Relaxed structures from a DFT study of AlCl3 adsorbed on fluorinated rutile TiO2(110), with 5.2 terminal F and 5.2 bridging F per nm²

They can include metastable forms and reference structures, such as a clean host or a free molecule. Learned potentials proposed many of the starting structures, and made any amorphous part.

A slab (AlCl3F12H12O72Ti36), relaxed in r2SCAN+rVV10 with the first 54 atoms held:
136
Lattice="10.9719 0 0 3.3121 10.4601 0 0 0 32" pbc="T T F"
H 0.694 0.504 5
H 3.074 2.247 5
H 5.455 3.991 5
H 7.835 5.734 5
H 10.216 7.477 5
H 12.597 9.221 5
H 6.2 1.511 5.433
O 2.484 1.582 5.391
O 4.865 3.325 5.391
H 8.581 3.255 5.433
H 10.962 4.998 5.433
O 7.245 5.068 5.391
H 2.371 6.741 5.433
O 9.626 6.812 5.391
H 4.751 8.485 5.433
O 12.007 8.555 5.391
H 7.132 10.228 5.433
O 3.415 10.299 5.391
O 6.676 0.872 6.001
O 9.057 2.615 6.001
O 11.438 4.358 6.001
O 2.846 6.102 6.001
O 5.227 7.845 6.001
O 7.608 9.588 6.001
Ti 0 0 7.27
Ti 5.486 0 7.27
O 9.032 0.152 7.27
O 4.321 1.591 7.27
Ti 2.381 1.743 7.27
Ti 7.867 1.743 7.27
O 11.413 1.895 7.27
O 6.701 3.335 7.27
Ti 4.761 3.487 7.27
Ti 10.247 3.487 7.27
O 2.821 3.639 7.27
O 9.082 5.078 7.27
Ti 1.656 5.23 7.27
Ti 7.142 5.23 7.27
O 5.202 5.382 7.27
O 11.463 6.821 7.27
Ti 4.037 6.973 7.27
Ti 9.523 6.973 7.27
O 7.583 7.125 7.27
O 2.871 8.565 7.27
Ti 6.417 8.717 7.27
Ti 11.903 8.717 7.27
O 9.963 8.869 7.27
O 5.252 10.308 7.27
O 6.676 0.872 8.538
O 9.057 2.615 8.538
O 11.438 4.358 8.538
O 2.846 6.102 8.538
O 5.227 7.845 8.538
O 7.608 9.588 8.538
O 2.401 1.732 9.277
O 4.782 3.476 9.283
O 7.164 5.22 9.279
O 9.544 6.963 9.283
O 11.93 8.71 9.278
O 3.332 10.449 9.282
O 8.626 0.724 10.527
Ti 1.254 0.895 10.525
Ti 6.684 0.874 10.5
O 4.762 1.001 10.544
O 11.004 2.465 10.525
Ti 9.084 2.593 10.511
O 7.145 2.745 10.543
O 2.411 4.211 10.53
Ti 11.443 4.36 10.508
O 9.524 4.487 10.54
O 4.793 5.957 10.53
Ti 2.871 6.08 10.5
O 11.903 6.231 10.544
O 7.171 7.699 10.528
Ti 5.234 7.851 10.511
O 3.313 7.979 10.542
O 9.552 9.44 10.531
Ti 7.631 9.567 10.509
Ti 13.088 9.562 10.51
O 5.69 9.72 10.538
Ti 3.622 2.63 10.603
Ti 5.988 4.363 10.571
Ti 8.355 6.097 10.556
Ti 10.72 7.828 10.621
O 0.015 0.002 11.834
O 2.392 1.736 11.808
O 4.78 3.486 11.817
O 7.159 5.227 11.813
O 9.535 6.967 11.82
O 11.921 8.715 11.806
O 6.699 0.858 12.511
O 9.085 2.607 12.525
O 11.448 4.337 12.523
O 2.866 6.092 12.511
O 5.251 7.845 12.526
O 7.612 9.572 12.524
Ti 5.457 0.053 13.705
Ti 10.942 0.052 13.717
Ti 7.83 1.807 13.712
Ti 12.6 5.279 13.705
Ti 4.008 7.026 13.712
O 9.037 0.168 13.798
O 4.364 1.559 13.758
O 11.41 1.902 13.82
O 6.734 3.299 13.763
Ti 10.211 3.548 13.753
O 2.823 3.659 13.791
O 9.121 5.044 13.781
O 5.198 5.398 13.796
O 11.498 6.784 13.764
O 7.584 7.145 13.812
O 2.908 8.532 13.767
Ti 6.387 8.773 13.756
O 9.963 8.883 13.795
O 5.284 10.273 13.792
Ti 2.361 1.782 13.915
Ti 4.737 3.528 13.927
Ti 7.116 5.282 13.905
Ti 9.507 7.023 13.934
Ti 11.891 8.756 13.918
F 6.693 0.864 15.006
F 9.047 2.611 15.018
F 11.46 4.367 15.017
F 2.858 6.099 15.007
F 5.234 7.816 15.018
F 7.643 9.587 15.017
F 2.49 1.733 15.648
F 7.184 5.173 15.648
F 4.812 3.442 15.667
F 9.571 6.928 15.674
F 11.924 8.649 15.654
F 3.325 10.386 15.659
Al 0.325 0.173 17.439
Cl 11.099 2.275 17.57
Cl 5.573 9.799 17.611
Cl 13.091 9.554 18.397

A slab (AlCl3F12H12O72Ti36), relaxed in r2SCAN+rVV10 with the first 54 atoms held:
136
Lattice="10.9719 0 0 3.3121 10.4601 0 0 0 32" pbc="T T F"
H 0.694 0.504 5
H 3.074 2.247 5
H 5.455 3.991 5
H 7.835 5.734 5
H 10.216 7.477 5
H 12.597 9.221 5
H 6.2 1.511 5.433
O 2.484 1.582 5.391
O 4.865 3.325 5.391
H 8.581 3.255 5.433
H 10.962 4.998 5.433
O 7.245 5.068 5.391
H 2.371 6.741 5.433
O 9.626 6.812 5.391
H 4.751 8.485 5.433
O 12.007 8.555 5.391
H 7.132 10.228 5.433
O 3.415 10.299 5.391
O 6.676 0.872 6.001
O 9.057 2.615 6.001
O 11.438 4.358 6.001
O 2.846 6.102 6.001
O 5.227 7.845 6.001
O 7.608 9.588 6.001
Ti 0 0 7.27
Ti 5.486 0 7.27
O 9.032 0.152 7.27
O 4.321 1.591 7.27
Ti 2.381 1.743 7.27
Ti 7.867 1.743 7.27
O 11.413 1.895 7.27
O 6.701 3.335 7.27
Ti 4.761 3.487 7.27
Ti 10.247 3.487 7.27
O 2.821 3.639 7.27
O 9.082 5.078 7.27
Ti 1.656 5.23 7.27
Ti 7.142 5.23 7.27
O 5.202 5.382 7.27
O 11.463 6.821 7.27
Ti 4.037 6.973 7.27
Ti 9.523 6.973 7.27
O 7.583 7.125 7.27
O 2.871 8.565 7.27
Ti 6.417 8.717 7.27
Ti 11.903 8.717 7.27
O 9.963 8.869 7.27
O 5.252 10.308 7.27
O 6.676 0.872 8.538
O 9.057 2.615 8.538
O 11.438 4.358 8.538
O 2.846 6.102 8.538
O 5.227 7.845 8.538
O 7.608 9.588 8.538
O 2.404 1.74 9.282
O 4.784 3.478 9.276
O 7.163 5.227 9.281
O 9.539 6.96 9.281
O 11.926 8.714 9.282
O 3.331 10.452 9.28
O 8.62 0.728 10.537
Ti 6.691 0.849 10.505
O 4.759 1.001 10.541
O 10.997 2.468 10.536
Ti 9.053 2.615 10.515
O 7.139 2.748 10.535
O 2.407 4.213 10.534
Ti 5.907 4.306 10.543
Ti 11.452 4.333 10.505
O 9.518 4.49 10.536
O 4.793 5.955 10.532
Ti 2.843 6.102 10.501
Ti 8.358 6.099 10.497
O 11.9 6.233 10.54
O 7.169 7.694 10.533
Ti 5.243 7.819 10.508
O 3.311 7.974 10.536
O 9.551 9.442 10.533
Ti 7.605 9.587 10.501
Ti 13.087 9.564 10.542
O 5.691 9.718 10.535
Ti 1.172 0.838 10.585
Ti 3.538 2.573 10.592
Ti 10.719 7.833 10.638
O 2.395 1.73 11.82
O 4.775 3.491 11.809
O 7.167 5.21 11.835
O 9.528 6.972 11.811
O 11.922 8.707 11.818
O 3.33 10.452 11.816
O 6.687 0.878 12.517
O 9.058 2.625 12.533
O 11.438 4.358 12.517
O 2.861 6.105 12.517
O 5.234 7.848 12.523
O 7.611 9.582 12.517
Ti 5.463 0.041 13.703
Ti 7.828 1.803 13.743
Ti 10.213 3.547 13.744
Ti 7.103 5.297 13.716
Ti 12.605 5.272 13.703
Ti 3.994 7.044 13.727
Ti 6.372 8.787 13.728
O 9.023 0.173 13.793
O 4.356 1.57 13.801
O 11.406 1.919 13.794
O 6.713 3.292 13.798
O 2.806 3.658 13.764
O 9.132 5.063 13.8
O 5.216 5.413 13.789
O 11.484 6.789 13.802
O 7.562 7.13 13.792
O 2.897 8.533 13.783
O 9.961 8.898 13.765
O 5.287 10.283 13.784
Ti 10.934 0.062 13.906
Ti 2.361 1.796 13.93
Ti 4.744 3.523 13.928
Ti 9.504 7.008 13.933
Ti 11.872 8.76 13.93
F 6.69 0.828 15.006
F 9.076 2.599 15.02
F 11.487 4.34 15.006
F 2.865 6.088 15.011
F 5.233 7.848 15.021
F 7.626 9.576 15.011
F 3.349 10.423 15.649
F 2.401 1.731 15.672
F 4.672 3.569 15.665
F 7.24 5.107 15.65
F 9.485 7.094 15.669
F 11.923 8.704 15.672
Al 7.57 4.658 17.389
Cl 6.878 2.667 17.528
Cl 9.677 4.712 17.524
Cl 6.474 6.163 18.354

A slab (AlCl3F12H12O72Ti36), relaxed in r2SCAN+rVV10 with the first 54 atoms held:
136
Lattice="10.9719 0 0 3.3121 10.4601 0 0 0 32" pbc="T T F"
H 0.694 0.504 5
H 3.074 2.247 5
H 5.455 3.991 5
H 7.835 5.734 5
H 10.216 7.477 5
H 12.597 9.221 5
H 6.2 1.511 5.433
O 2.484 1.582 5.391
O 4.865 3.325 5.391
H 8.581 3.255 5.433
H 10.962 4.998 5.433
O 7.245 5.068 5.391
H 2.371 6.741 5.433
O 9.626 6.812 5.391
H 4.751 8.485 5.433
O 12.007 8.555 5.391
H 7.132 10.228 5.433
O 3.415 10.299 5.391
O 6.676 0.872 6.001
O 9.057 2.615 6.001
O 11.438 4.358 6.001
O 2.846 6.102 6.001
O 5.227 7.845 6.001
O 7.608 9.588 6.001
Ti 0 0 7.27
Ti 5.486 0 7.27
O 9.032 0.152 7.27
O 4.321 1.591 7.27
Ti 2.381 1.743 7.27
Ti 7.867 1.743 7.27
O 11.413 1.895 7.27
O 6.701 3.335 7.27
Ti 4.761 3.487 7.27
Ti 10.247 3.487 7.27
O 2.821 3.639 7.27
O 9.082 5.078 7.27
Ti 1.656 5.23 7.27
Ti 7.142 5.23 7.27
O 5.202 5.382 7.27
O 11.463 6.821 7.27
Ti 4.037 6.973 7.27
Ti 9.523 6.973 7.27
O 7.583 7.125 7.27
O 2.871 8.565 7.27
Ti 6.417 8.717 7.27
Ti 11.903 8.717 7.27
O 9.963 8.869 7.27
O 5.252 10.308 7.27
O 6.676 0.872 8.538
O 9.057 2.615 8.538
O 11.438 4.358 8.538
O 2.846 6.102 8.538
O 5.227 7.845 8.538
O 7.608 9.588 8.538
O 2.4 1.735 9.28
O 4.785 3.485 9.283
O 7.164 5.222 9.278
O 9.543 6.971 9.282
O 11.92 8.705 9.283
O 3.334 10.456 9.284
O 8.619 0.724 10.535
Ti 1.186 0.847 10.544
Ti 6.678 0.869 10.503
O 4.76 1 10.536
O 11.001 2.47 10.536
Ti 9.071 2.598 10.507
O 7.14 2.744 10.544
O 2.408 4.211 10.535
Ti 11.439 4.356 10.514
O 9.52 4.49 10.535
O 4.789 5.956 10.536
Ti 8.29 6.05 10.543
Ti 2.858 6.083 10.507
O 11.899 6.233 10.536
O 7.175 7.697 10.533
Ti 5.229 7.843 10.504
Ti 10.738 7.842 10.498
O 3.31 7.976 10.543
O 9.55 9.436 10.534
Ti 7.623 9.568 10.508
O 5.692 9.717 10.537
Ti 3.552 2.58 10.588
Ti 5.918 4.315 10.591
Ti 13.103 9.577 10.636
O 2.399 1.734 11.817
O 4.776 3.471 11.822
O 7.16 5.231 11.814
O 9.554 6.946 11.834
O 11.912 8.712 11.816
O 3.334 10.449 11.82
O 6.681 0.858 12.518
O 9.072 2.618 12.517
O 11.448 4.357 12.529
O 2.848 6.095 12.517
O 5.249 7.846 12.517
O 7.618 9.586 12.523
O 9.035 0.179 13.741
Ti 7.935 1.665 13.706
Ti 10.31 3.411 13.738
Ti 1.722 5.153 13.742
O 5.187 5.396 13.739
Ti 4.101 6.893 13.703
Ti 9.582 6.91 13.718
Ti 6.479 8.645 13.728
Ti 8.855 10.391 13.726
O 4.357 1.56 13.814
O 11.409 1.913 13.773
O 6.736 3.309 13.822
O 2.817 3.658 13.774
O 9.106 5.042 13.813
O 11.502 6.798 13.816
O 7.601 7.159 13.772
O 2.898 8.533 13.822
O 9.939 8.87 13.774
O 5.282 10.274 13.814
Ti 2.433 1.681 13.914
Ti 4.819 3.428 13.932
Ti 7.195 5.173 13.918
Ti 11.952 8.659 13.923
Ti 3.365 10.397 13.932
F 6.703 0.852 15.012
F 9.075 2.572 15.007
F 11.462 4.335 15.02
F 2.895 6.08 15.007
F 5.249 7.821 15.012
F 7.62 9.583 15.023
F 7.019 5.361 15.64
F 11.831 8.883 15.645
F 10.943 0.047 15.671
F 2.365 1.78 15.657
F 4.738 3.537 15.671
F 9.577 6.907 15.666
Al 9.919 6.442 17.399
Cl 9.227 4.449 17.52
Cl 12.028 6.496 17.516
Cl 8.833 7.93 18.397

A slab (AlCl3F12H12O72Ti36), relaxed in r2SCAN+rVV10 with the first 54 atoms held:
136
Lattice="10.9719 0 0 3.3121 10.4601 0 0 0 32" pbc="T T F"
H 0.694 0.504 5
H 3.074 2.247 5
H 5.455 3.991 5
H 7.835 5.734 5
H 10.216 7.477 5
H 12.597 9.221 5
H 6.2 1.511 5.433
O 2.484 1.582 5.391
O 4.865 3.325 5.391
H 8.581 3.255 5.433
H 10.962 4.998 5.433
O 7.245 5.068 5.391
H 2.371 6.741 5.433
O 9.626 6.812 5.391
H 4.751 8.485 5.433
O 12.007 8.555 5.391
H 7.132 10.228 5.433
O 3.415 10.299 5.391
O 6.676 0.872 6.001
O 9.057 2.615 6.001
O 11.438 4.358 6.001
O 2.846 6.102 6.001
O 5.227 7.845 6.001
O 7.608 9.588 6.001
Ti 0 0 7.27
Ti 5.486 0 7.27
O 9.032 0.152 7.27
O 4.321 1.591 7.27
Ti 2.381 1.743 7.27
Ti 7.867 1.743 7.27
O 11.413 1.895 7.27
O 6.701 3.335 7.27
Ti 4.761 3.487 7.27
Ti 10.247 3.487 7.27
O 2.821 3.639 7.27
O 9.082 5.078 7.27
Ti 1.656 5.23 7.27
Ti 7.142 5.23 7.27
O 5.202 5.382 7.27
O 11.463 6.821 7.27
Ti 4.037 6.973 7.27
Ti 9.523 6.973 7.27
O 7.583 7.125 7.27
O 2.871 8.565 7.27
Ti 6.417 8.717 7.27
Ti 11.903 8.717 7.27
O 9.963 8.869 7.27
O 5.252 10.308 7.27
O 6.676 0.872 8.538
O 9.057 2.615 8.538
O 11.438 4.358 8.538
O 2.846 6.102 8.538
O 5.227 7.845 8.538
O 7.608 9.588 8.538
O 2.403 1.736 9.281
O 4.785 3.48 9.28
O 7.163 5.223 9.279
O 9.546 6.967 9.277
O 11.926 8.71 9.279
O 3.336 10.453 9.28
O 8.616 0.723 10.532
Ti 6.679 0.856 10.496
O 4.759 0.998 10.542
O 10.999 2.467 10.531
Ti 9.06 2.598 10.5
O 7.139 2.741 10.543
O 2.408 4.21 10.531
Ti 11.439 4.343 10.497
O 9.52 4.485 10.539
O 4.79 5.955 10.533
Ti 2.849 6.084 10.499
O 11.903 6.229 10.539
O 7.171 7.699 10.535
Ti 5.229 7.829 10.496
O 3.312 7.973 10.543
O 9.548 9.44 10.535
Ti 7.61 9.573 10.499
O 5.692 9.716 10.543
Ti 1.159 0.828 10.569
Ti 3.537 2.569 10.578
Ti 5.92 4.313 10.569
Ti 8.3 6.055 10.574
Ti 10.683 7.8 10.565
Ti 13.062 9.542 10.578
O 2.4 1.729 11.823
O 4.777 3.476 11.821
O 7.158 5.222 11.818
O 9.54 6.961 11.815
O 11.918 8.708 11.818
O 3.329 10.45 11.821
O 6.683 0.858 12.523
O 9.072 2.601 12.517
O 11.452 4.347 12.515
O 2.864 6.09 12.517
O 5.247 7.841 12.523
O 7.619 9.583 12.54
Ti 7.94 1.659 13.716
Ti 10.312 3.409 13.707
Ti 1.719 5.151 13.707
Ti 4.103 6.884 13.716
Ti 6.473 8.631 13.712
Ti 8.87 10.386 13.713
O 9.021 0.164 13.755
O 4.356 1.553 13.832
O 11.41 1.913 13.76
O 6.734 3.295 13.81
O 2.815 3.654 13.759
O 9.114 5.033 13.788
O 5.205 5.404 13.754
O 11.505 6.785 13.788
O 7.586 7.146 13.779
O 2.909 8.528 13.809
O 9.954 8.879 13.78
O 5.288 10.271 13.831
Ti 2.43 1.684 13.91
Ti 4.817 3.417 13.899
Ti 7.2 5.158 13.904
Ti 9.579 6.904 13.889
Ti 11.962 8.645 13.904
Ti 3.37 10.392 13.9
F 6.712 0.845 15.017
F 9.079 2.595 15.016
F 11.455 4.344 15.012
F 2.868 6.081 15.016
F 5.25 7.809 15.016
F 7.633 9.563 15.072
F 10.895 0.073 15.641
F 4.725 3.593 15.64
F 9.549 6.949 15.639
F 2.34 1.809 15.656
F 7.13 5.267 15.652
F 11.884 8.747 15.652
Cl 4.983 1.242 17.661
Cl 5.413 9.564 17.665
Al 7.464 9.811 17.798
Cl 8.659 8.203 18.292

A slab (F12H12O72Ti36), relaxed in r2SCAN+rVV10 with the first 54 atoms held:
132
Lattice="10.9719 0 0 3.3121 10.4601 0 0 0 28" pbc="T T F"
H 0.694 0.504 5
H 3.074 2.247 5
H 5.455 3.991 5
H 7.835 5.734 5
H 10.216 7.477 5
H 12.597 9.221 5
H 6.2 1.511 5.433
O 2.484 1.582 5.391
O 4.865 3.325 5.391
H 8.581 3.255 5.433
H 10.962 4.998 5.433
O 7.245 5.068 5.391
H 2.371 6.741 5.433
O 9.626 6.812 5.391
H 4.751 8.485 5.433
O 12.007 8.555 5.391
H 7.132 10.228 5.433
O 3.415 10.299 5.391
O 6.676 0.872 6.001
O 9.057 2.615 6.001
O 11.438 4.358 6.001
O 2.846 6.102 6.001
O 5.227 7.845 6.001
O 7.608 9.588 6.001
Ti 0 0 7.27
Ti 5.486 0 7.27
O 9.032 0.152 7.27
O 4.321 1.591 7.27
Ti 2.381 1.743 7.27
Ti 7.867 1.743 7.27
O 11.413 1.895 7.27
O 6.701 3.335 7.27
Ti 4.761 3.487 7.27
Ti 10.247 3.487 7.27
O 2.821 3.639 7.27
O 9.082 5.078 7.27
Ti 1.656 5.23 7.27
Ti 7.142 5.23 7.27
O 5.202 5.382 7.27
O 11.463 6.821 7.27
Ti 4.037 6.973 7.27
Ti 9.523 6.973 7.27
O 7.583 7.125 7.27
O 2.871 8.565 7.27
Ti 6.417 8.717 7.27
Ti 11.903 8.717 7.27
O 9.963 8.869 7.27
O 5.252 10.308 7.27
O 6.676 0.872 8.538
O 9.057 2.615 8.538
O 11.438 4.358 8.538
O 2.846 6.102 8.538
O 5.227 7.845 8.538
O 7.608 9.588 8.538
O 2.401 1.732 9.28
O 4.782 3.475 9.28
O 7.162 5.218 9.281
O 9.543 6.962 9.28
O 11.924 8.705 9.28
O 3.333 10.449 9.28
O 8.623 0.726 10.529
Ti 6.7 0.877 10.499
O 4.764 1.001 10.543
O 11.004 2.469 10.529
Ti 9.089 2.609 10.499
O 7.145 2.745 10.544
O 2.413 4.213 10.53
Ti 11.463 4.363 10.499
O 9.526 4.488 10.544
O 4.793 5.956 10.53
Ti 2.879 6.096 10.498
O 11.906 6.231 10.543
O 7.173 7.7 10.53
Ti 5.251 7.85 10.499
O 3.315 7.975 10.543
O 9.555 9.443 10.529
Ti 7.641 9.582 10.499
O 5.695 9.718 10.543
Ti 1.255 0.896 10.571
Ti 3.635 2.639 10.573
Ti 6.016 4.383 10.571
Ti 8.396 6.125 10.573
Ti 10.777 7.869 10.571
Ti 13.157 9.613 10.573
O 2.398 1.742 11.82
O 4.779 3.485 11.82
O 7.16 5.228 11.82
O 9.54 6.972 11.82
O 11.921 8.715 11.82
O 3.33 10.458 11.82
O 6.697 0.862 12.521
O 9.079 2.606 12.521
O 11.46 4.349 12.521
O 2.868 6.092 12.521
O 5.249 7.836 12.521
O 7.629 9.579 12.521
Ti 5.458 0.061 13.713
Ti 7.839 1.804 13.713
Ti 10.219 3.548 13.713
Ti 12.6 5.29 13.712
Ti 4.008 7.035 13.713
Ti 6.389 8.779 13.713
O 9.031 0.171 13.805
O 4.359 1.556 13.771
O 11.412 1.915 13.804
O 6.74 3.3 13.77
O 2.822 3.659 13.805
O 9.122 5.043 13.771
O 5.202 5.401 13.805
O 11.501 6.787 13.771
O 7.583 7.144 13.805
O 2.911 8.53 13.771
O 9.963 8.888 13.805
O 5.291 10.274 13.772
Ti 10.95 0.049 13.901
Ti 2.359 1.793 13.901
Ti 4.742 3.534 13.902
Ti 7.12 5.28 13.901
Ti 9.502 7.021 13.903
Ti 11.882 8.765 13.901
F 6.692 0.87 15.02
F 9.072 2.614 15.02
F 11.455 4.356 15.02
F 2.862 6.101 15.02
F 5.244 7.842 15.019
F 7.624 9.586 15.02
F 2.428 1.697 15.652
F 4.811 3.436 15.653
F 7.193 5.18 15.652
F 9.572 6.926 15.654
F 11.954 8.667 15.652
F 3.359 10.414 15.652
